Relaxed structures from a DFT study of these cases:
- solid Zr(C14H24N)(C7H7) (C14H24N has SMILES Cc1c(C(C)(C)C)[n-]c(C(C)(C)C)c1C, C7H7 has SMILES C1=CC=C[CH-]C=C1); molecular crystal, 4 formula units per primitive cell
- gaseous Zr(C14H24N)(C7H7) (C14H24N has SMILES Cc1c(C(C)(C)C)[n-]c(C(C)(C)C)c1C, C7H7 has SMILES C1=CC=C[CH-]C=C1); 4 formula units per primitive cell

They can include metastable forms, forms that only their symmetry keeps from distorting, and reference structures, such as a clean host or a free molecule. Many lattices were held, and may come from another functional.

The crystal (Zr(C14H24N)(C7H7)), relaxed in rev-vdW-DF2 with the lattice free:
{"group": "P2_12_12_1", "cell": {"a": 9.533, "b": 13.813, "c": 14.251}, "sites": [["C", "4a", 0.0251, 0.6385, 0.832], ["C", "4a", 0.026, 0.8443, 0.0207], ["C", "4a", 0.0404, 0.4287, 0.1758], ["C", "4a", 0.0508, 0.8912, 0.4815], ["C", "4a", 0.0594, 0.7013, 0.6681], ["C", "4a", 0.0608, 0.0643, 0.0898], ["C", "4a", 0.0698, 0.617, 0.1588], ["C", "4a", 0.0771, 0.5632, 0.4503], ["C", "4a", 0.0937, 0.906, 0.3779], ["C", "4a", 0.1059, 0.3861, 0.5044], ["C", "4a", 0.1134, 0.5175, 0.1892], ["C", "4a", 0.1328, 0.6793, 0.7622], ["C", "4a", 0.1383, 0.4362, 0.7518], ["C", "4a", 0.1435, 0.8882, 0.0663], ["C", "4a", 0.1522, 0.484, 0.491], ["C", "4a", 0.1588, 0.986, 0.098], ["C", "4a", 0.1593, 0.8117, 0.3412], ["C", "4a", 0.1929, 0.7739, 0.8023], ["C", "4a", 0.2043, 0.9866, 0.3713], ["C", "4a", 0.2468, 0.4931, 0.2304], ["C", "4a", 0.2488, 0.3906, 0.2396], ["H", "4a", 0.0052, 0.9581, 0.511], ["H", "4a", 0.0129, 0.6355, 0.6375], ["H", "4a", 0.0243, 0.2554, 0.8222], ["H", "4a", 0.0273, 0.3326, 0.0123], ["H", "4a", 0.0284, 0.1414, 0.3085], ["H", "4a", 0.0336, 0.7661, 0.0106], ["H", "4a", 0.0343, 0.0774, 0.6975], ["H", "4a", 0.0501, 0.4455, 0.7024], ["H", "4a", 0.0508, 0.1959, 0.6501], ["H", "4a", 0.0536, 0.619, 0.082], ["H", "4a", 0.0761, 0.6143, 0.8975], ["H", "4a", 0.0824, 0.7524, 0.3403], ["H", "4a", 0.0907, 0.1318, 0.1247], ["H", "4a", 0.0972, 0.444, 0.8236], ["H", "4a", 0.1073, 0.8247, 0.8186], ["H", "4a", 0.1359, 0.7302, 0.6173], ["H", "4a", 0.1376, 0.6298, 0.4417], ["H", "4a", 0.1434, 0.8722, 0.524], ["H", "4a", 0.1505, 0.6711, 0.1758], ["H", "4a", 0.172, 0.0533, 0.4073], ["H", "4a", 0.1756, 0.3612, 0.7445], ["H", "4a", 0.1844, 0.3358, 0.5319], ["H", "4a", 0.1979, 0.0376, 0.9053], ["H", "4a", 0.199, 0.8215, 0.269], ["H", "4a", 0.2274, 0.0042, 0.2974], ["H", "4a", 0.229, 0.8392, 0.0851], ["H", "4a", 0.2353, 0.1919, 0.2518], ["H", "4a", 0.2394, 0.5007, 0.011], ["H", "4a", 0.2446, 0.9979, 0.6362], ["H", "4a", 0.2485, 0.2392, 0.368], ["H", "4a", 0.2487, 0.7914, 0.3863], ["N", "4a", 0.122, 0.3526, 0.2086], ["Zr", "4a", 0.0591, 0.4316, 0.3472]]}

A free molecule (21 C, 31 H, 1 N and 1 Zr atoms), relaxed in rev-vdW-DF2:
54
pbc="F F F"
H 2.58 3.157 0.242
H 3.453 1.637 0.58
H 3.362 2.914 1.828
H -0.332 2.482 2.532
H 0.491 3.731 1.552
H 1.164 3.253 3.12
H 0.971 0.286 3.082
H 2.429 1.24 3.467
H 2.501 -0.058 2.236
H 3.165 -1.028 -1.966
H 2.168 -0.655 -3.399
H 2.798 -2.308 -3.16
H 0.597 -3.18 -0.229
H 2.238 -2.499 -0.095
H 1.889 -3.764 -1.313
H -0.1 -1.743 -3.677
H -0.878 -2.575 -2.298
H 0.45 -3.358 -3.194
H -0.079 3.686 -0.928
H -1.247 3.178 0.309
H -1.587 2.885 -1.403
H -1.622 -0.292 -3.006
H -0.393 0.784 -3.7
H -1.741 1.457 -2.767
H -2.296 -3.302 -0.163
H -3.328 -1.437 -1.224
H -1.298 -3.4 1.989
H -3.659 0.753 -0.374
H -1.114 -1.695 3.618
H -2.995 1.646 1.72
H -1.88 0.55 3.517
N 1.236 -0.193 0.062
C 2.806 2.411 1.021
C 0.65 2.875 2.222
C 1.878 0.745 2.651
C 2.392 -1.424 -2.642
C 1.487 -2.873 -0.804
C 0.081 -2.393 -2.81
C -0.79 2.891 -0.646
C -1.036 0.616 -2.819
C 1.509 1.779 1.573
C 1.122 -1.802 -1.847
C -2.402 -2.406 0.452
C -3.034 -1.286 -0.184
C -1.821 -2.47 1.754
C -3.245 0.031 0.334
C -1.71 -1.439 2.739
C -2.833 0.574 1.593
C -2.151 -0.083 2.67
C 0.822 1.087 0.403
C 0.647 -0.535 -1.146
C -0.103 1.557 -0.571
C -0.215 0.517 -1.565
Zr -0.998 -0.525 0.662

A free molecule (21 C, 31 H, 1 N and 1 Zr atoms), relaxed in rev-vdW-DF2:
54
pbc="F F F"
H 2.813 0.622 2.869
H 1.181 0.782 3.574
H 2.31 2.168 3.607
H 2.195 2.834 -0.115
H 3.453 1.996 0.84
H 2.732 3.496 1.45
H -0.176 3.119 0.94
H 0.566 3.605 2.489
H -0.582 2.232 2.431
H -1.057 -2.021 3.095
H -0.404 -3.408 2.181
H -2.125 -3.387 2.657
H -3.184 -0.648 0.297
H -2.673 -0.387 1.984
H -3.728 -1.773 1.57
H -1.238 -3.879 -0.164
H -2.18 -2.646 -1.052
H -2.945 -3.614 0.234
H 3.758 -0.471 0.276
H 3.225 0.709 -0.938
H 3.168 -1.022 -1.302
H 0.232 -3.039 -1.579
H 1.29 -3.563 -0.252
H 1.937 -2.564 -1.565
H -3.513 0.403 -2.097
H -2.108 -1.236 -3.098
H -2.951 2.594 -1.394
H 0.202 -1.071 -3.63
H -0.869 3.715 -1.531
H 1.668 0.765 -3.316
H 1.196 2.902 -2.391
N -0.322 0.053 1.198
C 1.964 1.31 3.008
C 2.514 2.564 0.904
C 0.23 2.741 1.894
C -1.286 -2.76 2.312
C -2.882 -1.157 1.228
C -2.014 -3.107 -0.065
C 3.007 -0.278 -0.51
C 1.056 -2.721 -0.927
C 1.414 1.79 1.646
C -1.653 -2.051 0.99
C -2.502 0.733 -2.341
C -1.653 -0.257 -2.936
C -2.166 2.06 -1.934
C -0.268 -0.151 -3.276
C -0.907 2.73 -2
C 0.618 0.959 -3.086
C 0.338 2.238 -2.51
C 0.939 0.548 0.903
C -0.452 -1.194 0.605
C 1.614 -0.365 0.045
C 0.722 -1.483 -0.146
Zr -0.505 0.587 -1.073
